Relaxed structures: Au4Al with Pt on 3 of 16 Au sites

The cell and atoms relaxed within their starting symmetry. The learned potential PET-MAD chose the sites of any additives.

The crystal (Al4Au13Pt3), relaxed in r2SCAN:
{"group": "R3", "cell": {"a": 9.773, "c": 12.026}, "sites": [["Al", "3a", 0, 0, 0.6811], ["Al", "9b", 0.0356, 0.5893, 0.7735], ["Au", "3a", 0, 0, 0.0697], ["Au", "9b", 0.0504, 0.1939, 0.4889], ["Au", "9b", 0.0895, 0.3429, 0.7099], ["Au", "9b", 0.1673, 0.6693, 0.535], ["Au", "9b", 0.1972, 0.0631, 0.2668], ["Pt", "9b", 0.1219, 0.7412, 0.309]]}
